Relaxed structures: amorphous SiO2/HfO2 with an oxide layer of 50% B and 50% Ho

Each slab has the added oxide between SiO2 below and HfO2 above. Learned potentials melted, quenched and relaxed it. DFT then relaxed only its middle, for up to 12 steps.

A slab (B4Hf24Ho4O108Si24), relaxed in r2SCAN:
164
Lattice="10.5 0 0 0 10.5 0 0 0 29" pbc="T T F"
O 4.412 6.795 5.294
O 7.144 5.593 5.395
O 6.762 8.245 5.433
O 9.366 8.758 5.442
O 7.743 0.365 5.628
O 1.712 7.989 5.624
O 1.966 5.513 5.83
Si 6.051 6.814 5.809
O 9.973 4.476 5.876
Si 2.872 6.86 6.014
Si 7.913 9.271 6.022
O 7.751 3.126 6.173
Si 8.308 4.665 6.199
O 5.55 1.588 6.303
Si 0.274 8.526 6.262
Si 7.18 1.645 6.503
Si 0.908 4.649 6.735
O 0.64 10.018 6.753
O 3.124 0.401 6.854
O 1.903 3.441 7.258
Si 4.538 0.977 7.421
O 5.881 6.712 7.42
O 10.245 7.582 7.461
O 8.402 5.485 7.596
O 3.268 7.054 7.592
Si 1.796 0.036 7.724
O 7.734 9.245 7.671
O 4.245 4.676 7.796
O 7.498 1.3 8.081
O 0.429 5.288 8.168
Si 4.544 6.226 8.178
Si 9.655 6.299 8.246
Si 3.195 3.532 8.27
O 5.365 10.351 8.271
O 4.045 2.17 8.379
O 1.057 1.199 8.618
Si 6.973 10.341 8.63
O 2.264 9.379 8.769
O 2.431 3.334 9.729
O 9.203 6.548 9.746
O 4.763 6.641 9.752
Si 1.639 1.911 10.016
O 7.385 9.992 10.117
Si 2.281 9.59 10.373
O 2.478 0.672 10.674
O 3.604 8.816 10.845
Si 4.662 7.635 11.045
O 0.85 9.055 11.005
O 0.534 2.248 11.142
Si 9.246 5.991 11.264
O 1.651 6.873 11.343
B 0.599 7.78 11.432
O 8.536 2.863 11.508
O 10.265 4.761 11.517
O 5.997 8.39 11.6
Si 6.9 9.784 11.645
O 7.735 5.407 11.652
O 5.996 3.137 11.882
O 6.235 0.707 12.024
Si 10.063 3.207 11.966
O 9.892 7.333 11.962
B 5.505 1.86 12.186
Si 7.425 3.834 12.169
O 4.159 6.714 12.336
O 8.107 9.425 12.639
O 4.245 1.748 12.655
Si 2.533 6.938 12.709
O 2.364 8.35 13.4
O 10.083 3.06 13.595
O 1.945 5.782 13.693
O 7.638 3.976 13.769
B 3.842 1.635 13.968
Si 8.413 9.222 14.237
O 3.071 0.671 14.428
Ho 5.905 6.67 14.552
Si 9.031 3.801 14.671
O 7.852 7.74 14.741
O 10.005 9.107 14.714
O 4.332 2.647 14.808
O 9.59 5.257 15.039
Ho 1.801 9.618 14.99
O 7.773 10.471 14.994
O 3.973 5.851 15.212
Si 2.343 5.954 15.253
O 5.131 8.338 15.544
O 6.213 4.965 15.93
Ho 9.723 7.106 15.897
O 1.623 7.309 15.889
O 8.695 2.934 15.989
Hf 4.329 3.964 16.129
O 2.113 4.595 16.123
O 0.82 0.838 16.187
Ho 9.105 0.824 16.347
B 4.667 8.966 16.61
O 3.318 9.217 16.906
O 8.791 9.225 17.536
O 8.361 6.458 17.636
O 5.586 9.368 17.638
O 3.128 2.883 17.653
O 5.62 3.202 17.659
Hf 6.971 4.744 17.824
Hf 1.708 1.216 17.89
O 3.146 6.165 17.944
O 0.516 6.265 17.877
O 0.56 2.894 17.971
O 5.89 6.452 18.037
Hf 1.988 7.888 18.093
O 0.981 9.67 18.05
Hf 1.862 4.533 18.227
Hf 7.23 8.085 18.243
O 8.906 1.059 18.681
O 3.386 0.872 19.101
O 8.607 4.346 19.068
Hf 4.567 2.704 19.318
Hf 9.872 9.7 19.284
Hf 9.737 2.702 19.428
Hf 9.697 6.236 19.385
Hf 4.643 9.854 19.438
Hf 4.496 6.242 19.46
O 3.426 8.144 19.491
O 3.362 4.413 19.666
O 8.607 8.012 19.738
O 0.661 1.038 19.824
O 5.924 4.562 19.795
O 0.65 7.907 19.806
O 5.802 1.042 19.879
O 0.569 4.597 19.885
O 5.966 8.154 19.909
O 4.728 2.783 21.516
O 9.982 2.782 21.492
O 4.727 6.282 21.515
O 9.98 6.28 21.492
O 4.726 9.782 21.516
O 9.98 9.781 21.492
O 2.01 2.775 21.701
O 7.255 2.784 21.699
O 2.008 6.277 21.698
O 7.254 6.282 21.7
O 2.009 9.777 21.701
O 7.252 9.783 21.702
Hf 0.895 1.026 21.98
Hf 6.139 1.033 21.997
Hf 0.895 4.526 21.977
Hf 6.139 4.532 21.998
Hf 0.894 8.027 21.977
Hf 6.139 8.031 21.997
Hf 3.475 2.776 23.099
Hf 8.732 2.781 23.079
Hf 3.474 6.276 23.097
Hf 8.732 6.28 23.079
Hf 3.475 9.776 23.099
Hf 8.731 9.781 23.079
O 10.022 1.031 23.447
O 10.025 4.528 23.448
O 10.024 8.031 23.446
O 2.326 1.026 23.52
O 4.77 1.03 23.471
O 7.583 1.034 23.514
O 2.327 4.526 23.515
O 4.77 4.53 23.473
O 7.585 4.533 23.515
O 2.327 8.026 23.515
O 4.77 8.028 23.472
O 7.585 8.031 23.514

A slab (B4Hf24Ho4O108Si24), relaxed in r2SCAN:
164
Lattice="10.5 0 0 0 10.5 0 0 0 29" pbc="T T F"
O 4.008 6.889 5.287
O 0.987 2.714 5.425
O 1.86 5.415 5.413
O 1.375 8.033 5.47
O 0.278 0.039 5.617
O 5.607 4.732 5.657
O 6.736 7.254 5.671
O 9.162 8.438 5.825
Si 2.464 6.873 5.883
O 5.872 1.86 6.008
Si 0.933 4.253 6.046
Si 5.41 6.345 5.981
Si 0.179 8.973 6.124
O 9.908 4.815 6.152
Si 1.073 1.298 6.276
O 6.916 9.828 6.27
O 2.594 0.757 6.497
Si 6.163 3.413 6.474
O 7.766 3.491 6.493
Si 7.649 8.38 6.462
Si 6.219 0.589 7.005
Si 8.824 4.387 7.292
O 2.664 7.051 7.503
O 1.383 4.031 7.576
O 5.21 6.527 7.579
O 4.829 0.07 7.701
O 0.377 8.959 7.722
O 0.527 1.597 7.806
Si 3.307 0.58 7.952
O 5.564 3.476 7.975
O 8.032 5.595 7.972
O 7.292 1.156 8.117
O 7.77 8.082 8.073
Si 3.836 6.4 8.43
O 9.531 3.603 8.533
O 3.392 2.081 8.575
Si 0.557 3.048 8.555
O 3.46 4.846 8.553
Si 4.21 3.451 8.838
O 2.446 10.055 8.915
Si 8.121 6.809 9.004
Si 1.004 9.385 9.191
Si 7.414 1.111 9.725
O 9.569 6.718 9.697
O 4.21 7.179 9.791
O 8.844 1.712 10.083
O 0.825 2.595 10.118
O 6.942 6.721 10.101
O 1.161 8.092 10.143
O 0.221 10.445 10.174
O 6.267 2.034 10.399
O 4.252 3.542 10.436
O 7.301 10.141 10.449
O 1.481 5.52 10.627
Si 0.424 6.725 10.626
Si 10.294 1.415 10.68
Si 5.528 7.101 10.739
O 5.643 8.462 11.583
O 5.116 5.89 11.75
Ho 3.008 4.493 11.801
Si 6.602 9.723 11.86
Si 5.957 2.09 11.998
O 10.341 6.737 12.181
O 5.634 0.461 12.326
O 10.068 1.607 12.302
O 9.5 4.161 12.438
O 7.451 2.436 12.625
O 4.775 2.685 12.895
Si 9.006 2.705 12.973
Si 10.333 5.398 13.115
B 5.037 6.013 13.125
O 7.661 9.489 13.058
O 1.319 4.941 13.602
O 3.874 5.515 13.585
O 6.043 6.618 13.804
B 7.674 10.096 14.342
O 9.439 5.806 14.446
Ho 4.666 0.984 14.483
O 9.184 2.624 14.604
O 3.051 10.023 14.698
O 1.853 7.855 14.757
O 6.602 0.176 14.875
B 2.044 9.204 14.991
O 8.941 10.016 14.962
B 6.036 6.652 15.187
Ho 2.653 5.868 15.297
Ho 9.99 7.895 15.434
O 4.032 2.713 15.694
O 0.86 9.701 15.702
Hf 10.175 1.069 15.776
O 4.936 6.191 15.887
O 7.134 7.007 15.927
O 0.525 3.028 16.125
Hf 9.629 4.505 16.056
O 0.543 6.041 16.32
Si 4.572 2.753 17.178
O 8.04 4.736 17.246
O 1.281 0.986 17.281
O 9.206 1.162 17.393
O 5.379 1.402 17.57
Hf 6.235 6.134 17.628
O 5.169 4.219 17.689
O 10.097 8.189 17.657
O 2.422 4.712 17.756
O 2.3 7.911 17.79
O 5.222 7.808 17.917
Hf 1.287 2.874 17.997
Hf 1.233 9.645 18.026
O 10.376 4.456 18.133
O 3.291 2.521 18.346
Hf 1.206 6.262 18.332
O 7.83 6.583 19.021
O 2.963 10.031 18.998
Hf 4.504 0.898 19.331
Hf 8.778 4.73 19.292
Hf 3.932 8.1 19.271
Hf 8.953 1.198 19.384
Hf 3.975 4.55 19.402
Hf 8.977 8.246 19.392
O 8.015 9.913 19.379
O 8.034 2.914 19.513
O 0.283 2.386 19.694
O 5.339 5.971 19.694
O 2.768 6.286 19.683
O 0.134 9.723 19.724
O 10.344 6.35 19.827
O 5.29 9.673 19.89
O 5.105 2.783 19.961
O 4.112 0.986 21.467
O 9.362 0.989 21.456
O 4.112 4.485 21.468
O 9.366 4.491 21.453
O 4.108 7.992 21.468
O 9.362 7.999 21.453
O 1.394 0.99 21.659
O 6.64 0.987 21.661
O 1.394 4.487 21.655
O 6.64 4.49 21.654
O 1.391 7.991 21.66
O 6.638 7.99 21.655
Hf 0.279 2.738 21.938
Hf 5.526 2.738 21.948
Hf 0.281 6.239 21.937
Hf 5.525 6.239 21.948
Hf 0.277 9.742 21.941
Hf 5.523 9.739 21.951
Hf 8.117 0.988 23.044
Hf 8.116 4.49 23.038
Hf 8.115 7.99 23.04
Hf 2.863 0.986 23.053
Hf 2.862 4.484 23.051
Hf 2.861 7.988 23.054
O 4.16 2.734 23.424
O 9.41 2.74 23.409
O 4.16 6.237 23.424
O 9.413 6.242 23.406
O 4.159 9.738 23.429
O 9.411 9.742 23.416
O 1.715 2.739 23.475
O 6.971 2.742 23.469
O 1.718 6.236 23.469
O 6.972 6.241 23.468
O 1.716 9.74 23.475
O 6.97 9.737 23.473

A slab (B4Hf24Ho4O108Si24), relaxed in r2SCAN:
164
Lattice="10.5 0 0 0 10.5 0 0 0 29" pbc="T T F"
O 7.545 0.778 5.253
O 10.329 0.141 5.369
O 1.851 8.677 5.48
O 4.796 1.503 5.596
O 2.276 0.732 5.746
O 2.401 5.958 5.698
O 6.737 3.185 5.765
Si 8.825 0.057 5.981
Si 6.364 1.635 6.01
O 4.416 7.71 5.982
O 8.548 8.969 5.976
Si 2.773 7.508 6.134
Si 1.202 10.078 6.074
O 6.147 5.694 6.176
O 2.776 3.269 6.256
Si 3.366 1.736 6.363
O 0.393 4.509 6.712
Si 2.027 4.667 6.666
Si 6.69 4.343 6.877
O 9.346 6.672 6.917
Si 5.548 6.995 6.938
Si 8.456 7.984 7.242
O 8.212 4.478 7.42
O 6.854 7.806 7.45
O 8.913 0.657 7.513
Si 9.656 5.201 7.528
O 6.475 1.238 7.592
O 2.497 7.604 7.733
O 0.888 9.844 7.664
O 3.584 1.217 7.879
O 5.593 3.934 8.019
O 2.55 5.073 8.154
O 4.798 6.534 8.298
O 9.142 8.653 8.546
Si 7.773 1.135 8.575
Si 3.217 6.475 8.644
Si 0.05 9.358 8.967
O 10.115 5.268 9.075
O 8.316 2.537 9.16
Si 3.712 1.206 9.47
Si 5.459 3.59 9.633
O 7.35 0.097 9.711
O 10.223 0.242 9.788
O 4.978 2.024 9.841
O 0.947 8.493 9.955
O 4.196 4.394 10.189
O 2.847 6.764 10.166
O 2.888 0.486 10.602
Si 10.43 5.023 10.629
Si 8.241 3.15 10.68
O 6.689 3.65 10.671
O 1.107 3.929 10.813
Si 1.606 7.445 10.969
O 9.007 4.487 11.153
Si 9.805 0.593 11.322
O 0.441 6.387 11.342
O 6.702 8.527 11.276
Si 7.241 10.038 11.265
B 4.17 5.163 11.355
O 8.97 1.981 11.525
O 5.193 5.999 11.545
O 8.801 9.945 11.833
O 6.366 0.568 12.097
O 0.68 0.68 12.144
Si 2.266 0.904 12.245
O 2.697 2.446 12.215
Si 1.937 3.883 12.244
O 3.142 4.975 12.221
O 2.271 8.146 12.238
Hf 5.892 7.408 12.672
O 4.654 9.029 13.203
O 0.949 4.149 13.439
Si 3.254 8.242 13.537
O 2.757 0.215 13.592
O 7.259 6.589 13.73
O 4.048 6.826 13.89
Ho 5.767 0.474 14.124
O 8.562 3.973 14.728
O 2.279 8.435 14.804
O 7.659 1.716 14.856
B 8.665 2.63 15.004
O 7.13 9.546 15.061
O 4.415 1.796 15.161
O 5.411 4.401 15.431
Hf 7.601 5.57 15.369
O 2.964 4.008 15.524
Ho 0.607 4.188 15.522
O 9.876 2.225 15.555
Hf 3.939 5.849 15.67
O 0.221 9.662 15.762
Hf 2.546 10.293 15.761
Si 4.351 3.177 15.923
O 9.493 6.364 15.872
Ho 8.846 0.194 16.009
O 4.466 9.787 15.989
O 1.911 6.184 16.15
O 5.969 6.881 16.176
Hf 0.596 7.737 16.218
Hf 6.08 8.868 16.65
O 2.201 0.971 17.318
O 2.191 8.82 17.304
O 7.552 5.056 17.384
O 4.391 3.147 17.522
O 7.715 9.728 17.585
O 4.025 5.972 17.69
O 0.557 4.5 17.76
O 0.248 7.134 18.096
Hf 9.308 5.673 18.311
Hf 2.123 6.031 18.445
Hf 6.075 6.144 18.387
O 5.792 8.126 18.529
B 2.453 0.851 18.66
B 2.406 8.874 18.685
O 9.139 2.217 18.842
O 7.942 6.927 19.086
O 2.51 10.117 19.316
O 2.568 1.972 19.43
O 2.512 7.729 19.37
O 5.935 2.294 19.547
Ho 0.506 3.085 19.479
Hf 4.301 3.291 19.504
Hf 7.633 8.934 19.524
O 2.468 4.664 19.831
Hf 7.672 1.552 19.927
O 5.567 4.951 19.851
O 9.613 4.787 19.986
O 9.046 10.249 19.998
O 6.332 10.316 20.015
O 0.679 3.444 21.648
O 4.18 3.444 21.645
O 7.682 3.446 21.643
O 0.672 8.695 21.64
O 4.181 8.694 21.64
O 7.691 8.696 21.64
O 0.679 0.723 21.835
O 4.18 0.719 21.836
O 7.682 0.722 21.832
O 0.677 5.97 21.837
O 4.178 5.969 21.837
O 7.679 5.972 21.832
Hf 2.426 4.855 22.13
Hf 5.93 4.856 22.127
Hf 9.428 4.853 22.128
Hf 2.427 10.108 22.124
Hf 5.933 10.107 22.122
Hf 9.43 10.104 22.126
Hf 0.679 2.189 23.23
Hf 4.18 2.191 23.227
Hf 7.682 2.189 23.226
Hf 0.676 7.442 23.225
Hf 4.179 7.441 23.224
Hf 7.681 7.441 23.223
O 2.43 3.484 23.603
O 5.931 3.483 23.598
O 9.425 3.481 23.602
O 2.426 8.735 23.592
O 5.932 8.734 23.592
O 9.43 8.733 23.603
O 2.429 1.043 23.651
O 5.931 1.042 23.65
O 9.43 1.038 23.653
O 2.428 6.295 23.652
O 5.93 6.294 23.651
O 9.427 6.29 23.652

A slab (B4Hf24Ho4O108Si24), relaxed in r2SCAN:
164
Lattice="10.5 0 0 0 10.5 0 0 0 29" pbc="T T F"
O 3.939 5.173 5.403
O 6.318 6.711 5.38
O 1.421 1.264 5.634
O 8.316 8.392 5.558
O 9.181 1.003 5.7
O 1.202 4.577 5.698
O 3.978 0.631 5.835
O 0.269 9.429 5.834
O 8.992 4.563 5.896
O 10.44 6.802 5.906
O 5.67 9.144 5.866
O 6.534 1.057 6.059
Si 5.37 5.598 6.071
Si 6.825 8.054 6.141
Si 0.126 0.5 6.217
O 6.305 4.277 6.228
Si 2.709 4.539 6.29
Si 9.786 8.22 6.265
Si 10.389 5.257 6.379
Si 5.329 0.082 6.509
Si 2.78 1.459 6.503
O 3.137 3.019 6.588
Si 7.97 1.132 6.781
Si 7.769 4.099 6.886
O 8.038 2.604 7.416
O 4.993 6.322 7.472
O 2.613 5.385 7.675
O 0.086 0.824 7.83
O 7.034 8.044 7.77
O 9.595 8.329 7.88
O 8.042 10.459 7.893
O 2.591 0.856 8.004
O 10.423 5.112 8.013
O 5.168 0.045 8.132
O 7.86 4.992 8.236
Si 3.793 6.082 8.515
Si 8.206 8.943 8.459
Si 1.27 0.757 8.931
Si 9.235 4.966 9.105
O 3.399 7.406 9.38
Si 5.329 0.247 9.741
O 4.202 4.924 9.656
O 1.519 2.057 9.872
O 1.041 10.03 9.941
O 9.34 3.618 10.005
O 8.26 9.025 10.036
O 9.148 6.228 10.127
O 3.943 0.908 10.285
O 6.463 1.239 10.378
O 5.679 9.28 10.394
Si 2.747 1.777 10.895
Si 3.163 7.368 11.006
Si 3.59 4.712 11.147
Si 7.099 8.899 11.158
O 2.468 5.9 11.292
O 3.088 3.214 11.53
Si 1.377 9.879 11.523
Si 9.161 3.486 11.628
O 2.369 8.621 11.578
Si 8.618 6.367 11.677
O 7.288 7.378 11.71
O 4.541 7.328 11.883
O 2.095 0.805 12.05
Si 6.994 1.201 11.954
O 8.367 2.102 12.027
O 8.241 4.791 12.107
O 7.342 10.093 12.237
O 4.666 4.984 12.346
O 0.071 3.587 12.387
O 0.1 9.679 12.457
B 4.904 6.303 12.732
O 9.711 6.825 12.719
O 5.939 1.665 13.05
Ho 1.557 2.653 13.87
O 5.226 6.48 14.011
Ho 10.33 5.285 14.107
Si 0.194 9.733 14.09
O 1.987 4.934 14.334
O 0.626 0.741 14.506
O 3.59 2.796 14.631
O 1.203 8.633 14.627
O 9.181 9.716 14.734
O 4.266 10.348 14.761
Hf 5.152 1.558 14.95
O 10.329 3.308 14.999
O 5.818 3.879 14.974
Hf 3.946 4.9 14.97
B 7.818 9.669 15.101
Ho 4.973 8.421 15.229
O 7.214 0.376 15.252
Ho 9.259 1.551 15.388
B 7.03 4.229 15.431
O 7.275 8.443 15.394
O 7.575 5.491 15.475
O 3.376 6.936 15.581
O 10.197 6.701 15.876
O 7.765 3.161 15.986
Hf 1.583 7.387 16.151
Hf 8.259 6.97 16.652
O 4.039 4.764 16.934
O 4.801 1.355 17.099
O 4.473 8.953 17.284
O 2.078 1.65 17.368
O 1.614 8.963 17.388
O 9.763 1.844 17.498
Hf 3.074 0.002 17.736
O 9.055 8.9 17.694
O 9.028 5.307 17.799
Hf 8.496 3.375 17.877
O 6.769 7.238 17.945
O 1.697 6.266 18.008
B 8.374 9.76 18.571
Hf 3.401 5.139 18.676
O 7.059 9.962 18.704
Hf 5.356 1.849 18.949
Hf 0.838 2 18.862
O 7.004 2.811 18.863
Hf 5.551 8.459 18.86
O 1.701 3.894 18.971
Hf 0.184 5.343 19.006
Hf 0.314 8.96 18.983
O 1.566 0.085 19.282
O 4.329 0.023 19.404
O 4.267 3.426 19.448
O 4.226 6.926 19.422
O 9.353 10.363 19.418
O 9.768 3.482 19.482
O 9.976 7.153 19.5
O 0.332 1.749 21.106
O 5.582 1.75 21.108
O 0.333 5.258 21.104
O 5.583 5.255 21.108
O 0.334 8.756 21.105
O 5.583 8.756 21.108
O 3.055 1.759 21.302
O 8.304 1.76 21.302
O 3.055 5.258 21.303
O 8.304 5.259 21.3
O 3.055 8.758 21.301
O 8.306 8.757 21.301
Hf 4.171 0.008 21.591
Hf 9.421 0.009 21.589
Hf 4.169 3.509 21.595
Hf 9.418 3.51 21.591
Hf 4.17 7.01 21.592
Hf 9.421 7.009 21.589
Hf 1.585 1.756 22.691
Hf 6.835 1.756 22.692
Hf 1.584 5.258 22.69
Hf 6.835 5.258 22.693
Hf 1.584 8.757 22.69
Hf 6.836 8.757 22.692
O 0.291 0.008 23.062
O 2.732 0.008 23.115
O 5.542 0.009 23.064
O 7.983 0.007 23.115
O 0.292 3.51 23.06
O 2.732 3.508 23.118
O 5.542 3.508 23.066
O 7.983 3.509 23.118
O 0.291 7.01 23.062
O 2.732 7.008 23.116
O 5.542 7.012 23.064
O 7.984 7.006 23.116

A slab (B4Hf24Ho4O108Si24), relaxed in r2SCAN:
164
Lattice="10.5 0 0 0 10.5 0 0 0 29" pbc="T T F"
O 1.486 5.811 5.191
O 2.027 2.975 5.447
O 1.448 0.438 5.485
O 0.643 8.482 5.548
O 9.312 0.175 5.866
O 3.98 1.221 5.862
O 10.128 4.132 5.944
Si 1.259 4.335 5.904
O 6.756 0.891 6.028
Si 1.515 7.2 6.1
O 5.111 9.277 6.109
Si 0.287 9.986 6.107
Si 2.407 1.551 6.181
O 3.102 7.544 6.314
Si 5.26 0.381 6.433
Si 8.188 0.898 6.84
Si 4.492 8.036 6.992
O 7.865 5.227 7.121
O 8.543 2.497 7.167
Si 9.067 4.085 7.199
O 5.612 6.841 7.188
O 1.867 4.511 7.407
O 0.76 6.857 7.506
O 0.387 9.993 7.73
O 2.063 1.444 7.811
O 5.217 0.581 8.034
Si 6.961 6.324 7.986
O 8.077 10.421 8.185
Si 0.943 5.465 8.327
O 7.754 7.709 8.419
O 4.125 8.691 8.449
O 10.018 4.666 8.45
Si 0.948 0.635 8.731
Si 7.766 9.157 9.127
Si 4.861 9.972 9.142
O 6.331 5.747 9.415
O 1.978 10.238 9.616
O 10.29 1.131 9.738
O 1.645 5.82 9.698
O 6.282 9.36 9.668
O 8.912 9.295 10.279
O 4.334 0.055 10.589
Si 9.798 0.012 10.873
Si 5.944 6.028 11.003
O 4.701 7.135 11.216
Si 2.127 10.148 11.22
Si 1.306 5.576 11.252
O 1.452 3.961 11.456
O 10.278 6.087 11.489
O 2.331 1.27 11.645
O 7.403 6.491 11.637
B 3.383 7.436 11.571
O 2.879 8.726 11.596
O 5.358 4.685 11.729
O 0.552 9.922 11.697
O 5.272 2.106 11.837
O 8.856 0.911 11.862
O 2.505 6.416 11.997
Si 4.984 0.522 12.06
Si 8.844 6.068 12.335
O 6.41 10.27 12.254
Si 1.939 2.679 12.358
Si 4.955 3.438 12.699
O 8.674 4.505 12.701
Si 7.79 0.163 12.954
O 3.292 3.29 13.109
O 0.696 2.389 13.329
Hf 9.235 2.763 13.342
O 4.084 0.188 13.355
O 8.543 9.327 13.369
O 9.199 7.068 13.563
O 7.688 1.461 13.888
B 9.331 8.371 13.956
O 5.566 3.459 14.153
O 10.243 8.767 14.883
O 2.141 9.035 14.895
O 9.264 3.136 15.171
O 6.553 7.207 15.201
Hf 3.703 10.491 15.362
O 4.575 5.478 15.469
B 6.098 8.456 15.516
B 0.965 8.654 15.489
Ho 3.622 3.38 15.563
O 4.734 8.667 15.583
O 7.035 9.428 15.707
O 4.858 1.502 15.795
Ho 6.846 2.592 15.846
Ho 3.001 6.902 15.844
O 2.206 1.421 16.037
Si 6.03 5.923 16.038
O 7.148 4.781 16.086
O 2.127 4.912 16.287
O 8.227 1.054 16.529
Ho 10.123 2.026 16.703
O 1.159 8.025 16.701
Si 7.611 10.149 17.076
O 5.803 6.269 17.63
O 3.526 10.073 17.73
O 8.921 9.546 17.788
O 6.217 3.148 17.907
O 3.576 3.175 17.883
O 8.965 3.409 17.907
O 8.627 6.397 17.984
O 3.106 6.768 18.042
O 6.328 10.29 17.998
Hf 2.522 1.356 18.142
Hf 2.23 4.754 18.324
Hf 7.407 4.838 18.261
O 1.037 2.801 18.381
O 1.017 0.027 18.521
Hf 2.125 8.652 18.496
O 0.581 5.165 19.331
Hf 4.837 6.66 19.542
O 0.543 8.205 19.533
Hf 9.756 9.939 19.537
Hf 5.043 3.051 19.566
Hf 9.95 3.308 19.622
Hf 9.647 6.703 19.569
Hf 5.118 10.136 19.571
O 5.996 4.937 19.802
O 5.853 8.279 19.755
O 3.425 1.366 19.924
O 9.252 1.39 19.883
O 3.412 4.859 19.972
O 3.354 8.454 20.036
O 5.965 1.39 20.056
O 8.62 4.831 20.083
O 8.606 8.378 20.153
O 4.581 3.124 21.712
O 9.826 3.129 21.706
O 4.581 6.617 21.717
O 9.828 6.626 21.706
O 4.577 10.122 21.714
O 9.824 10.131 21.702
O 2.051 3.116 21.9
O 7.299 3.134 21.911
O 2.055 6.616 21.905
O 7.299 6.629 21.909
O 2.05 10.117 21.898
O 7.296 10.132 21.906
Hf 3.167 1.369 22.191
Hf 8.412 1.381 22.191
Hf 3.169 4.865 22.195
Hf 8.414 4.88 22.195
Hf 3.167 8.368 22.196
Hf 8.412 8.381 22.189
Hf 0.578 3.117 23.289
Hf 5.828 3.127 23.302
Hf 0.579 6.617 23.29
Hf 5.83 6.624 23.304
Hf 0.577 10.119 23.286
Hf 5.828 10.127 23.299
O 1.726 1.366 23.713
O 4.534 1.376 23.668
O 6.977 1.378 23.721
O 9.784 1.377 23.662
O 1.723 4.864 23.714
O 4.531 4.869 23.677
O 6.976 4.88 23.727
O 9.782 4.875 23.668
O 1.722 8.367 23.713
O 4.531 8.374 23.675
O 6.974 8.378 23.719
O 9.781 8.381 23.66

A slab (B4Hf24Ho4O108Si24), relaxed in r2SCAN:
164
Lattice="10.5 0 0 0 10.5 0 0 0 29" pbc="T T F"
O 3.78 10.468 5.228
O 1.109 0.936 5.306
O 9.047 0.356 5.517
O 6.567 9.819 5.486
O 8.426 7.992 5.645
Si 2.573 0.771 5.987
Si 8.095 9.594 6.019
Si 10.237 1.318 6.141
O 6.473 6.124 6.143
O 10.096 2.97 6.152
Si 5.128 10.182 6.152
O 3.135 2.263 6.326
O 8.878 5.301 6.391
Si 7.968 6.648 6.5
O 5.051 3.951 6.671
O 5.435 1.147 6.834
O 4.681 8.892 7.037
Si 4.541 2.48 7.122
Si 9.962 4.317 7.114
Si 5.628 5.337 7.294
O 0.673 5.413 7.393
O 2.347 10.496 7.423
O 8.275 9.634 7.631
O 10.433 0.871 7.696
O 2.32 7.533 7.812
O 4.578 6.407 7.902
O 7.896 7.128 8.07
Si 3.906 7.888 8.051
Si 0.96 6.769 8.287
O 10.276 7.886 8.275
Si 1.273 0.52 8.527
O 6.603 4.826 8.493
O 9.624 3.639 8.561
Si 8.754 8.41 8.583
O 4.354 2.448 8.728
O 1.901 1.831 9.285
O 4.114 8.604 9.49
O 0.984 9.978 9.702
Si 3.183 2.656 9.844
O 0.909 6.111 9.789
Si 9.285 3.268 10.073
Si 6.697 4.747 10.136
O 8.577 8.9 10.059
O 8.643 1.756 10.276
O 2.729 4.163 10.253
O 8.225 4.398 10.548
O 5.811 3.568 10.819
O 3.06 6.711 10.823
Si 1.97 5.512 10.871
O 6.209 6.084 10.905
O 0.103 3.247 11.032
Si 3.641 8.193 10.981
O 3.858 1.999 11.206
Si 1.229 9.94 11.306
Si 9.066 8.821 11.58
O 2.696 9.357 11.596
Si 8.176 1.181 11.745
O 6.568 1.28 11.774
Si 5.365 2.355 11.78
O 0.159 8.859 11.84
O 0.984 0.883 11.986
O 4.836 7.989 12.036
O 8.569 7.405 12.109
O 8.44 10.16 12.203
Si 5.387 6.46 12.272
Si 0.255 2.288 12.359
O 1.445 5.32 12.376
O 9.173 2.033 12.761
O 4.435 5.324 12.821
O 5.095 2.537 13.375
O 1.053 3.019 13.545
O 6.434 6.847 13.487
Si 8.058 6.831 13.517
Ho 3.247 3.829 13.727
O 8.758 5.459 13.791
Ho 0.258 5.039 14.214
O 8.239 8.139 14.552
O 7.626 1.512 14.762
B 8.532 2.328 15.107
O 2.3 5.339 15.068
Hf 5.624 1.897 15.345
B 9.363 8.329 15.404
O 9.424 3.116 15.577
Ho 6.133 8.028 15.58
O 3.901 2.85 15.662
O 5.154 10.327 15.749
O 9.961 7.128 15.765
O 9.665 9.596 15.78
O 6.519 3.679 15.864
O 6.827 6.111 15.952
B 3.007 5.864 16.089
O 3.969 6.845 16.062
B 7.036 4.846 16.326
O 7.999 4.764 17.408
O 2.787 5.334 17.395
O 8.058 8.427 17.415
O 5.627 1.579 17.539
O 8.242 1.44 17.57
O 0.049 4.957 17.64
O 0.226 1.49 17.669
O 5.53 8.373 17.674
Hf 9.474 10.214 17.698
Hf 4.479 10.26 17.692
Ho 4.156 3.261 17.841
Hf 9.423 6.742 17.776
Hf 9.408 3.144 17.872
O 0.089 8.43 17.919
O 5.316 5.119 17.986
O 3.067 1.074 18.167
Hf 4.172 6.839 18.202
O 3.077 8.789 18.184
Hf 6.91 1.479 19.175
Hf 1.488 1.609 19.218
Hf 1.463 5.01 19.154
Hf 6.952 8.454 19.185
O 2.6 3.376 19.29
Hf 6.807 4.919 19.27
O 8 6.649 19.273
Hf 1.478 8.37 19.291
O 8.118 10.161 19.343
O 8.042 3.225 19.391
O 5.514 10.256 19.535
O 0.142 3.248 19.629
O 2.681 6.646 19.551
O 0.161 6.667 19.646
O 5.543 3.154 19.705
O 0.55 10.253 19.65
O 5.512 6.854 19.769
O 1.407 1.481 21.344
O 6.66 1.481 21.35
O 1.411 4.977 21.342
O 1.41 8.478 21.344
O 6.663 8.478 21.348
O 6.66 4.983 21.35
O 4.135 1.484 21.546
O 9.381 1.482 21.538
O 4.133 4.985 21.544
O 9.383 4.985 21.537
O 4.133 8.486 21.546
O 9.385 8.482 21.538
Hf 5.249 3.235 21.835
Hf 10.497 3.233 21.824
Hf -0.001 6.733 21.825
Hf 5.247 6.736 21.836
Hf 5.249 10.234 21.837
Hf 10.498 10.234 21.826
Hf 2.662 1.483 22.93
Hf 7.915 1.481 22.932
Hf 2.661 4.981 22.93
Hf 7.916 4.983 22.931
Hf 2.66 8.482 22.932
Hf 7.917 8.48 22.932
O 1.368 3.233 23.298
O 6.621 3.235 23.307
O 1.367 6.733 23.299
O 6.621 6.738 23.306
O 1.369 10.232 23.299
O 6.623 10.232 23.307
O 3.809 3.233 23.358
O 9.062 3.233 23.35
O 3.807 6.733 23.359
O 9.064 6.731 23.355
O 3.808 10.234 23.361
O 9.064 10.232 23.353
